Relaxed surfaces of ONb6Ta2 (I4/mmm)

Miller indices refer to the conventional cell with roughly a = 6.5 Å, c = 7.1 Å. A slab's termination, or an adsorbate's site, needn't be the most stable one. Unless it was free, the lattice is the bulk crystal's, which may come from another functional.

A (101) slab (18 Nb, 3 O and 6 Ta atoms), relaxed in r2SCAN with the first 9 atoms held:
27
Lattice="5.8289 0 0 2.1484 5.4185 0 0 0 28.1548" pbc="T T F"
O 3.68 2.5 12.257
Nb 5.468 1.791 13.425
Nb 3.68 4.423 13.425
Ta 6.595 4.479 13.459
Nb 2.44 1.657 13.645
Nb 0.624 0.424 15.677
Nb 3.425 0.29 15.897
Ta 4.446 3.02 15.863
Nb 1.532 3.077 15.897
O 0.15 0.102 7.579
Nb 5.703 1.802 8.681
Nb 3.777 4.638 8.681
Nb 6.708 4.556 8.693
Ta 2.792 1.896 8.935
Nb 4.907 3.333 10.843
Ta 0.744 0.505 11.056
Nb 3.664 0.56 11.092
Nb 1.871 3.199 11.092
O 7.36 4.999 17.054
Nb 5.206 1.517 18.246
Nb 3.329 4.281 18.246
Ta 2.286 1.553 18.273
Nb 6.132 4.165 18.461
Ta 0.285 0.194 20.469
Nb 3.101 0.183 20.547
Nb 1.313 2.815 20.547
Nb 4.245 2.884 20.537

A (101) slab (36 Nb, 6 O and 12 Ta atoms), relaxed in r2SCAN:
54
Lattice="5.8289 0 0 1.532 10.837 0 0 0 29.322" pbc="T T F"
O 1.638 10.71 7.595
Nb 1.593 0.768 8.676
Nb 4.516 0.887 8.679
Nb 1.472 9.003 8.675
Nb 3.499 3.589 8.771
Nb 2.517 6.152 8.781
Nb 5.463 6.192 8.795
Ta 0.563 3.556 8.872
Ta 4.375 8.918 8.916
Nb 2.755 2.089 10.835
Nb 6.432 7.511 10.872
Ta 2.274 10.329 11.034
Nb 5.551 2.222 11.082
Nb 1.525 4.853 11.102
Ta 4.443 4.903 11.07
Nb 3.406 7.619 11.083
Nb 5.198 10.28 11.069
O 1.519 2.913 12.256
O 5.208 8.351 12.285
Ta 4.434 0.94 13.436
Nb 1.527 1.003 13.41
Nb 3.314 3.624 13.417
Nb 5.217 6.419 13.426
Nb 6.995 9.045 13.416
Ta 2.302 6.363 13.461
Nb 6.118 3.758 13.66
Nb 3.966 9.186 13.656
Nb 4.307 4.998 15.662
Nb 2.162 10.407 15.666
Nb 5.208 2.337 15.896
Ta 2.294 2.393 15.861
Nb 1.282 5.131 15.905
Nb 3.069 7.753 15.912
Ta 5.991 7.815 15.886
Nb 4.962 10.548 15.906
O 5.217 0.405 17.037
O 3.077 5.843 17.066
Nb 1.19 1.136 18.239
Nb 3.071 3.903 18.22
Nb 4.874 6.534 18.24
Ta 5.982 3.853 18.252
Ta 3.854 9.263 18.288
Nb 6.759 9.313 18.253
Nb 3.993 1.245 18.45
Nb 1.841 6.667 18.487
Ta 1.753 10.674 20.406
Nb 2.079 2.604 20.541
Nb 4.962 2.564 20.527
Ta 4.033 5.2 20.45
Nb 1.097 5.167 20.551
Nb 5.909 7.869 20.644
Nb 3.003 7.988 20.646
Nb 4.656 10.59 20.647
O 4.49 8.882 21.727

A (110) slab (18 Nb, 3 O and 6 Ta atoms), relaxed in r2SCAN with the first 9 atoms held:
27
Lattice="5.8289 0 0 -1.532 5.6239 0 0 0 26.5459" pbc="T T F"
Ta 2.914 0 12.148
Ta -0.766 2.812 12.148
Nb 2.148 2.812 12.082
Nb 0 0 12.215
O 0 0 14.464
Nb 4.042 1.366 14.464
Nb 1.241 1.624 14.464
Nb 3.056 4 14.464
Nb 0.255 4.258 14.464
Nb 0 0 7.52
Nb 2.148 2.812 7.612
Ta 2.914 0 7.66
Ta -0.766 2.812 7.66
Nb 0.906 1.186 9.805
Nb 3.926 1.454 9.826
O 2.148 2.812 9.807
Nb 0.371 4.17 9.826
Nb 3.391 4.438 9.805
Nb 0 0 16.713
Ta 2.914 0 16.812
Ta -0.766 2.812 16.812
Nb 2.148 2.812 16.837
Nb 0.914 1.197 19.03
Nb 3.95 1.436 18.956
Nb 0.347 4.188 18.956
Nb 3.383 4.427 19.03
O 2.148 2.812 19.436

A (112) slab (24 Nb, 4 O and 8 Ta atoms), relaxed in r2SCAN:
36
Lattice="5.8289 0 0 0 9.2634 0 0 0 26.2288" pbc="T T F"
Nb 1.668 0 7.814
Nb 4.761 0 7.862
O 3.885 4.632 8.8
Nb 3.606 2.466 8.942
Nb 3.606 6.798 8.942
Ta 0.704 2.224 9.091
Ta 0.704 7.04 9.091
Nb 2.74 0 10.127
Nb 2.409 4.632 10.342
Nb 5.371 4.632 10.287
Nb 5.534 0 10.423
Nb 1.534 2.247 11.715
Ta 4.427 2.338 11.708
Ta 4.427 6.925 11.708
Nb 1.534 7.017 11.715
O 1.552 0 11.802
Nb 0.65 4.632 12.86
Nb 3.311 0 13.095
Nb 3.433 4.632 13.134
Nb 0.265 0 13.369
O 5.192 4.632 14.427
Ta 2.318 2.293 14.521
Nb 5.21 2.385 14.514
Nb 5.21 6.879 14.514
Ta 2.318 6.97 14.521
Nb 1.211 4.632 15.806
Nb 1.374 0 15.941
Nb 4.335 0 15.887
Nb 4.005 4.632 16.102
Ta 0.212 2.408 17.138
Ta 0.212 6.855 17.138
Nb 3.138 2.166 17.287
Nb 3.138 7.098 17.287
O 2.859 0 17.429
Nb 1.984 4.632 18.367
Nb 5.076 4.632 18.415

A (001) slab (36 Nb, 6 O and 12 Ta atoms), relaxed in r2SCAN:
54
Lattice="9.2634 0 0 0 9.2634 0 0 0 25.5163" pbc="T T F"
Nb 0.243 0 7.809
Nb 4.389 4.632 7.809
Ta 2.316 2.316 7.89
Ta 2.316 6.948 7.89
O 4.942 0 8.956
O 8.953 4.632 8.956
Nb 2.338 0 9.328
Nb 4.634 2.196 9.261
Nb 9.261 2.435 9.261
Nb 2.294 4.632 9.328
Nb 9.261 6.828 9.261
Nb 4.634 7.067 9.261
Nb 6.923 0 9.42
Nb 6.972 4.632 9.42
Nb 0.002 0 10.732
Nb 4.629 4.632 10.732
Ta 2.316 2.316 11
Ta 6.948 2.316 11.046
Ta 2.316 6.948 11
Ta 6.948 6.948 11.046
Nb 4.607 0 11.158
Nb 0.025 4.632 11.158
O 0.012 0 12.758
Nb 2.256 0 12.758
Nb 7.023 0 12.758
Nb 0.033 2.287 12.758
Nb 4.599 2.345 12.758
Nb 2.376 4.632 12.758
O 4.62 4.632 12.758
Nb 6.872 4.632 12.758
Nb 4.599 6.919 12.758
Nb 0.033 6.976 12.758
Nb 4.607 0 14.358
Nb 0.025 4.632 14.358
Ta 2.316 2.316 14.517
Ta 6.948 2.316 14.471
Ta 2.316 6.948 14.517
Ta 6.948 6.948 14.471
Nb 0.002 0 14.785
Nb 4.629 4.632 14.785
Nb 6.923 0 16.097
Nb 6.972 4.632 16.097
Nb 2.338 0 16.188
Nb 2.294 4.632 16.188
Nb 4.634 2.196 16.255
Nb 9.261 2.435 16.255
Nb 9.261 6.828 16.255
Nb 4.634 7.067 16.255
O 4.942 0 16.56
O 8.953 4.632 16.56
Ta 2.316 2.316 17.626
Ta 2.316 6.948 17.626
Nb 0.243 0 17.707
Nb 4.389 4.632 17.707

A (103) slab (30 Nb, 5 O and 10 Ta atoms), relaxed in r2SCAN:
45
Lattice="6.5502 0 0 3.2751 10.4432 0 0 0 24.8882" pbc="T T F"
O 3.275 4.259 7.683
Nb 6.55 0.533 7.781
Ta 3.275 0.59 7.814
Nb 4.849 5.765 7.818
Nb 8.252 5.765 7.818
Nb 6.55 7.993 8.252
Nb 1.728 2.742 8.569
Nb 4.823 2.742 8.569
Ta 3.275 7.902 8.657
Ta 6.55 4.911 9.734
Nb 4.943 10.104 9.721
Nb 8.158 10.104 9.721
Nb 3.275 4.897 9.854
O 6.55 8.468 10.219
Nb 6.55 1.728 10.505
Ta 3.275 1.811 10.757
Nb 4.941 7.073 10.764
Nb 8.159 7.073 10.764
Nb 1.602 3.894 11.899
Nb 4.948 3.894 11.899
Ta 3.275 9.149 11.916
Nb 6.55 9.26 12.122
O 6.55 2.398 12.444
Nb 3.275 5.98 12.767
Nb 1.602 0.902 12.989
Nb 4.948 0.902 12.989
Ta 6.55 6.091 12.972
Ta 3.275 2.986 14.132
Nb 4.884 8.167 14.124
Nb 8.216 8.167 14.124
Nb 6.55 3.069 14.384
O 3.275 6.772 14.67
Nb 6.55 10.343 15.034
Nb 1.667 5.136 15.167
Nb 4.883 5.136 15.167
Ta 3.275 10.328 15.154
Ta 6.55 7.338 16.231
Nb 1.728 2.055 16.32
Nb 4.823 2.055 16.32
Nb 3.275 7.247 16.636
Ta 3.275 4.206 17.074
Nb 6.55 4.263 17.107
Nb 4.977 9.475 17.07
Nb 8.124 9.475 17.07
O 3.275 0.537 17.206
